Relaxed crystal structures

CsCdGaF6 (Pnma), relaxed in HSE06:
{"group": "Pnma", "cell": {"a": 7.625, "b": 7.513, "c": 10.514}, "sites": [["Cs", "4c", -0.0217, 0.25, 0.6272], ["Cd", "4c", 0.2897, 0.25, 0.2407], ["Ga", "4a", 0, 0, 0], ["F", "8d", 0.2088, 0.0517, 0.0871], ["F", "8d", 0.8762, -0.0038, 0.1551], ["F", "4c", 0.9437, 0.25, 0.9835], ["F", "4c", 0.0483, 0.25, 0.3462]]}

Cs3CdGaS4 (P212121), relaxed in HSE06:
{"group": "P2_12_12_1", "cell": {"a": 7.727, "b": 12.811, "c": 12.763}, "sites": [["Cs", "4a", 0.8959, 0.2312, 0.6234], ["Cs", "4a", 0.1166, 0.9274, 0.5933], ["Cs", "4a", 0.0775, 0.5597, 0.5422], ["Cd", "4a", 0.9513, 0.1637, 0.2682], ["Ga", "4a", -0.0023, 0.4113, 0.2316], ["S", "4a", 0.1753, 0.0342, 0.3451], ["S", "4a", 0.2354, 0.5092, 0.2854], ["S", "4a", 0.8694, 0.3266, 0.3706], ["S", "4a", 0.0851, 0.2785, 0.1219]]}

Cs3CdGaTe4 (P212121), relaxed in HSE06:
{"group": "P2_12_12_1", "cell": {"a": 8.483, "b": 14.203, "c": 14.049}, "sites": [["Cs", "4a", 0.8979, 0.226, 0.6386], ["Cs", "4a", 0.1265, 0.9289, 0.5906], ["Cs", "4a", 0.0857, 0.5527, 0.5322], ["Cd", "4a", 0.9634, 0.1674, 0.2716], ["Ga", "4a", 0.0034, 0.4143, 0.2329], ["Te", "4a", 0.1906, 0.0357, 0.3457], ["Te", "4a", 0.2512, 0.5209, 0.2777], ["Te", "4a", 0.8826, 0.3277, 0.3829], ["Te", "4a", 0.0908, 0.2774, 0.1165]]}

BaCdGaF7 (C2/c), relaxed in HSE06:
{"group": "C2/c", "cell": {"a": 14.004, "b": 5.377, "c": 15.084, "beta": 91.37}, "sites": [["Ba", "8f", 0.1895, 0.5386, 0.1246], ["Cd", "4a", 0, 0, 0], ["Cd", "4e", 0, 0.0421, 0.25], ["Ga", "8f", 0.877, 0.4886, 0.1251], ["F", "8f", 0.0024, 0.3817, 0.1529], ["F", "8f", 0.749, 0.5577, 0.0966], ["F", "8f", 0.837, 0.2823, 0.2216], ["F", "8f", 0.9113, 0.6581, 0.0205], ["F", "8f", 0.8628, 0.1986, 0.0498], ["F", "8f", 0.88, 0.7644, 0.201], ["F", "8f", 0.0608, 0.8966, 0.1279]]}

Cs3CdGaO4 (P212121), relaxed in r2SCAN:
{"group": "P2_12_12_1", "cell": {"a": 6.63, "b": 11.237, "c": 10.849}, "sites": [["Cs", "4a", 0.8647, 0.2626, 0.5869], ["Cs", "4a", 0.078, 0.9458, 0.5999], ["Cs", "4a", 0.0493, 0.6036, 0.5832], ["Cd", "4a", 0.9195, 0.1347, 0.2465], ["Ga", "4a", 0.9651, 0.3869, 0.2327], ["O", "4a", 0.1452, 0.0201, 0.345], ["O", "4a", 0.1635, 0.4621, 0.3309], ["O", "4a", 0.7748, 0.2952, 0.3194], ["O", "4a", 0.0754, 0.2704, 0.1295]]}

Cs3CdGaO4 (P212121), relaxed in HSE06:
{"group": "P2_12_12_1", "cell": {"a": 6.648, "b": 11.291, "c": 10.951}, "sites": [["Cs", "4a", 0.8683, 0.2656, 0.5908], ["Cs", "4a", 0.0787, 0.9518, 0.5966], ["Cs", "4a", 0.0521, 0.6079, 0.5809], ["Cd", "4a", 0.9254, 0.1329, 0.2481], ["Ga", "4a", 0.9671, 0.3849, 0.2352], ["O", "4a", 0.1522, 0.0157, 0.34], ["O", "4a", 0.1695, 0.463, 0.3264], ["O", "4a", 0.7883, 0.2915, 0.327], ["O", "4a", 0.0745, 0.2692, 0.1316]]}

Cs2RbCdGaTe4 (P212121), relaxed in HSE06:
{"group": "P2_12_12_1", "cell": {"a": 8.493, "b": 13.34, "c": 13.642}, "sites": [["Rb", "4a", 0.9139, 0.2485, 0.5129], ["Cs", "4a", 0.0864, 0.9273, 0.6231], ["Cs", "4a", 0.0774, 0.5715, 0.6084], ["Cd", "4a", 0.9345, 0.125, 0.216], ["Ga", "4a", 0.9398, 0.3779, 0.2109], ["Te", "4a", 0.1498, 0.0527, 0.3638], ["Te", "4a", 0.145, 0.43, 0.3511], ["Te", "4a", 0.7025, 0.2681, 0.2818], ["Te", "4a", 0.0742, 0.2605, 0.0815]]}

Cs2TlCdGaTe4 (P212121), relaxed in HSE06:
{"group": "P2_12_12_1", "cell": {"a": 8.443, "b": 12.922, "c": 13.687}, "sites": [["Tl", "4a", 0.9283, 0.2503, 0.479], ["Cs", "4a", 0.0856, 0.9365, 0.6232], ["Cs", "4a", 0.0841, 0.5567, 0.6066], ["Cd", "4a", 0.9374, 0.122, 0.2096], ["Ga", "4a", 0.943, 0.3765, 0.2055], ["Te", "4a", 0.1507, 0.0582, 0.3637], ["Te", "4a", 0.1522, 0.4201, 0.3481], ["Te", "4a", 0.704, 0.2673, 0.2825], ["Te", "4a", 0.0775, 0.2585, 0.0739]]}

Cs2TlCdGaSe4 (P212121), relaxed in HSE06:
{"group": "P2_12_12_1", "cell": {"a": 8.012, "b": 12.32, "c": 13.062}, "sites": [["Tl", "4a", 0.9418, 0.254, 0.4731], ["Cs", "4a", 0.0795, 0.9347, 0.62], ["Cs", "4a", 0.0715, 0.5651, 0.6043], ["Cd", "4a", 0.9412, 0.1242, 0.2117], ["Ga", "4a", 0.9491, 0.3801, 0.2061], ["Se", "4a", 0.1465, 0.0527, 0.362], ["Se", "4a", 0.1498, 0.4267, 0.3431], ["Se", "4a", 0.7211, 0.2733, 0.2821], ["Se", "4a", 0.0781, 0.2621, 0.0817]]}

Rb2TlCdGaSe4 (P212121), relaxed in r2SCAN:
{"group": "P2_12_12_1", "cell": {"a": 7.663, "b": 12.227, "c": 12.332}, "sites": [["Tl", "4a", 0.9124, 0.2558, 0.5017], ["Rb", "4a", 0.0802, 0.9285, 0.6244], ["Rb", "4a", 0.0708, 0.5688, 0.6051], ["Cd", "4a", 0.935, 0.1267, 0.2137], ["Ga", "4a", 0.9458, 0.3799, 0.2061], ["Se", "4a", 0.1512, 0.0531, 0.3706], ["Se", "4a", 0.1536, 0.4288, 0.3516], ["Se", "4a", 0.7008, 0.2756, 0.2827], ["Se", "4a", 0.0871, 0.2629, 0.0762]]}

Rb4KTlCd2Ga2Se8 (P21), relaxed in r2SCAN:
{"group": "P2_1", "cell": {"a": 7.656, "b": 12.29, "c": 12.284, "beta": 89.79}, "sites": [["Tl", "2a", 0.9083, 0.2543, 0.2625], ["K", "2a", 0.4083, 0.2495, 0.2377], ["Rb", "2a", 0.0814, 0.9274, 0.3743], ["Rb", "2a", 0.0706, 0.5715, 0.3567], ["Rb", "2a", 0.5824, 0.5747, 0.1271], ["Rb", "2a", 0.5727, 0.9262, 0.144], ["Cd", "2a", 0.9321, 0.1257, 0.9667], ["Cd", "2a", 0.4318, 0.3738, 0.5353], ["Ga", "2a", 0.9403, 0.3796, 0.9595], ["Ga", "2a", 0.443, 0.121, 0.5413], ["Se", "2a", 0.1557, 0.0512, 0.1188], ["Se", "2a", 0.1495, 0.429, 0.1034], ["Se", "2a", 0.6968, 0.273, 0.0365], ["Se", "2a", 0.0805, 0.263, 0.8287], ["Se", "2a", 0.6511, 0.4481, 0.3796], ["Se", "2a", 0.651, 0.0709, 0.3953], ["Se", "2a", 0.1979, 0.2259, 0.4679], ["Se", "2a", 0.5854, 0.2371, 0.6718]]}

Rb2K3TlCd2Ga2Se8 (P21), relaxed in r2SCAN:
{"group": "P2_1", "cell": {"a": 7.567, "b": 12.325, "c": 12.146, "beta": 89.8}, "sites": [["Tl", "2a", 0.9095, 0.2551, 0.2641], ["K", "2a", 0.4097, 0.2495, 0.2363], ["Rb", "2a", 0.0747, 0.9296, 0.3759], ["K", "2a", 0.0539, 0.5841, 0.3509], ["Rb", "2a", 0.5749, 0.5729, 0.1252], ["K", "2a", 0.5563, 0.9147, 0.1493], ["Cd", "2a", 0.9379, 0.1296, 0.9671], ["Cd", "2a", 0.4372, 0.3703, 0.535], ["Ga", "2a", 0.9438, 0.3831, 0.96], ["Ga", "2a", 0.4465, 0.1177, 0.5406], ["Se", "2a", 0.1618, 0.0516, 0.1204], ["Se", "2a", 0.1493, 0.4353, 0.1072], ["Se", "2a", 0.6972, 0.2755, 0.0341], ["Se", "2a", 0.0939, 0.268, 0.8302], ["Se", "2a", 0.6577, 0.4478, 0.3782], ["Se", "2a", 0.6506, 0.065, 0.3915], ["Se", "2a", 0.1984, 0.2238, 0.4695], ["Se", "2a", 0.5979, 0.2325, 0.6703]]}

Cs2Rb2KTlCd2Ga2Se8 (P21), relaxed in r2SCAN:
{"group": "P2_1", "cell": {"a": 7.75, "b": 12.361, "c": 12.493, "beta": 89.79}, "sites": [["Tl", "2a", 0.9042, 0.2585, 0.2615], ["K", "2a", 0.4043, 0.249, 0.2377], ["Cs", "2a", 0.0776, 0.9339, 0.3775], ["Rb", "2a", 0.0678, 0.5775, 0.3545], ["Cs", "2a", 0.5774, 0.5697, 0.1238], ["Rb", "2a", 0.5705, 0.9215, 0.1467], ["Cd", "2a", 0.9337, 0.1262, 0.9694], ["Cd", "2a", 0.4328, 0.3737, 0.5331], ["Ga", "2a", 0.9378, 0.3806, 0.9611], ["Ga", "2a", 0.4405, 0.1204, 0.5402], ["Se", "2a", 0.1535, 0.0513, 0.1179], ["Se", "2a", 0.1411, 0.4299, 0.1039], ["Se", "2a", 0.6994, 0.2726, 0.0384], ["Se", "2a", 0.0762, 0.2641, 0.8336], ["Se", "2a", 0.6486, 0.4478, 0.3801], ["Se", "2a", 0.6419, 0.0704, 0.3955], ["Se", "2a", 0.2001, 0.2266, 0.4677], ["Se", "2a", 0.5818, 0.2365, 0.6673]]}

Rb4KTlCd2Ga2Se8 (P21), relaxed in HSE06:
{"group": "P2_1", "cell": {"a": 12.35, "b": 7.757, "c": 12.42, "beta": 90.38}, "sites": [["Tl", "2a", 0.5009, 0.9124, 0.0143], ["K", "2a", 0.9823, 0.0851, 0.5001], ["Rb", "2a", 0.6174, 0.0801, 0.6788], ["Rb", "2a", 0.6066, 0.0629, 0.3309], ["Rb", "2a", 0.8772, 0.9208, 0.1715], ["Rb", "2a", 0.8923, 0.9328, 0.8284], ["Cd", "2a", 0.215, 0.937, 0.8765], ["Cd", "2a", 0.2822, 0.0626, 0.3762], ["Ga", "2a", 0.2086, 0.9442, 0.1308], ["Ga", "2a", 0.2864, 0.0556, 0.6299], ["Se", "2a", 0.3647, 0.1571, 0.7996], ["Se", "2a", 0.3533, 0.1476, 0.1825], ["Se", "2a", 0.285, 0.7074, 0.0241], ["Se", "2a", 0.08, 0.0851, 0.0137], ["Se", "2a", 0.1311, 0.8427, 0.2988], ["Se", "2a", 0.1447, 0.849, 0.6828], ["Se", "2a", 0.2128, 0.2931, 0.5211], ["Se", "2a", 0.4166, 0.915, 0.5155]]}

Rb4KTlCd2Ga2Se8 (Pc), relaxed in HSE06:
{"group": "Pc", "cell": {"a": 12.422, "b": 12.322, "c": 7.763, "beta": 89.14}, "sites": [["Tl", "2a", 0.256, 0.0052, 0.9071], ["K", "2a", 0.7538, 0.4815, 0.0892], ["Rb", "2a", 0.9312, 0.1138, 0.0731], ["Rb", "2a", 0.5859, 0.1117, 0.0778], ["Rb", "2a", 0.4297, 0.3821, 0.9217], ["Rb", "2a", 0.0871, 0.3857, 0.9268], ["Cd", "2a", 0.126, 0.7146, 0.9402], ["Cd", "2a", 0.6249, 0.7827, 0.0593], ["Ga", "2a", 0.3799, 0.711, 0.9373], ["Ga", "2a", 0.8786, 0.7853, 0.0615], ["Se", "2a", 0.0471, 0.86, 0.1636], ["Se", "2a", 0.4296, 0.8596, 0.1365], ["Se", "2a", 0.2718, 0.785, 0.7038], ["Se", "2a", 0.2658, 0.581, 0.0834], ["Se", "2a", 0.5503, 0.6357, 0.8362], ["Se", "2a", 0.9335, 0.641, 0.8561], ["Se", "2a", 0.764, 0.7135, 0.2963], ["Se", "2a", 0.7662, 0.9163, 0.917]]}

Rb4KTlCd2Ga2Se8 (P21), relaxed in HSE06:
{"group": "P2_1", "cell": {"a": 7.765, "b": 12.909, "c": 12.448, "beta": 88.44}, "sites": [["Tl", "2a", 0.0911, 0.9131, 0.2831], ["K", "2a", 0.5478, 0.616, 0.1599], ["Rb", "2a", 0.9644, 0.2434, 0.4221], ["Rb", "2a", 0.5641, 0.2919, 0.1505], ["Rb", "2a", 0.0576, 0.5519, 0.2745], ["Rb", "2a", 0.5615, 0.9518, 0.2304], ["Cd", "2a", 1.0509, 0.1507, 0.0303], ["Cd", "2a", 0.4631, 0.3302, 0.4734], ["Ga", "2a", 0.0609, 0.4032, 0.9981], ["Ga", "2a", 0.5356, 0.0816, 0.5307], ["Se", "2a", 0.2251, -0.0276, 0.0352], ["Se", "2a", 0.2462, 0.555, -0.004], ["Se", "2a", 1.0843, 0.3066, 0.1624], ["Se", "2a", 0.1335, 0.277, 0.8572], ["Se", "2a", 0.6471, 0.4692, 0.3591], ["Se", "2a", 0.7782, 0.9705, 0.4725], ["Se", "2a", 0.3892, 0.1535, 0.3795], ["Se", "2a", 0.6435, 0.234, 0.6296]]}

Rb4KTlCd2Ga2Se8 (P1), relaxed in HSE06:
{"group": "P1", "cell": {"a": 7.742, "b": 12.297, "c": 12.466, "alpha": 89.78, "beta": 89.98, "gamma": 89.31}, "sites": [["Rb", "1a", 0, 0, 0], ["Rb", "1a", 0.0062, 0.9844, 0.661], ["Rb", "1a", 0.13, 0.2751, 0.1642], ["Rb", "1a", 0.1401, 0.2599, 0.4998], ["Rb", "1a", 0.4836, 0.4026, 0.8165], ["Rb", "1a", 0.496, 0.7476, 0.6424], ["Rb", "1a", 0.6431, 0.5134, 0.1436], ["Rb", "1a", 0.9775, 0.3619, 0.829], ["K", "1a", 0.1585, 0.8961, 0.3289], ["K", "1a", 0.6545, 0.8589, 0.3153], ["Tl", "1a", 0.5081, 0.7808, 0.9757], ["Tl", "1a", 0.6295, 0.4788, 0.4732], ["Cd", "1a", 0.0006, 0.6655, 0.705], ["Cd", "1a", 0.1376, 0.6, 0.2062], ["Cd", "1a", 0.5083, 0.0954, 0.956], ["Cd", "1a", 0.6295, 0.1586, 0.4547], ["Ga", "1a", 0.02, 0.671, 0.9624], ["Ga", "1a", 0.117, 0.5941, 0.4607], ["Ga", "1a", 0.5099, 0.0831, 0.6999], ["Ga", "1a", 0.6274, 0.1711, 0.2011], ["Se", "1a", 0.1719, 0.7926, 0.8432], ["Se", "1a", 0.21, 0.5101, 0.6267], ["Se", "1a", 0.2119, 0.5203, 0.0152], ["Se", "1a", 0.2761, 0.1586, 0.8086], ["Se", "1a", 0.3661, 0.658, 0.3557], ["Se", "1a", 0.4093, 0.009, 0.5305], ["Se", "1a", 0.4154, 0.0339, 0.1512], ["Se", "1a", 0.4868, 0.3037, 0.319], ["Se", "1a", 0.654, 0.9533, 0.8196], ["Se", "1a", 0.721, 0.2208, 0.6481], ["Se", "1a", 0.726, 0.2466, 0.0322], ["Se", "1a", 0.7723, 0.6095, 0.8565], ["Se", "1a", 0.862, 0.0933, 0.3089], ["Se", "1a", 0.9237, 0.7438, 0.5117], ["Se", "1a", 0.9252, 0.7543, 0.1287], ["Se", "1a", 0.968, 0.4697, 0.3437]]}
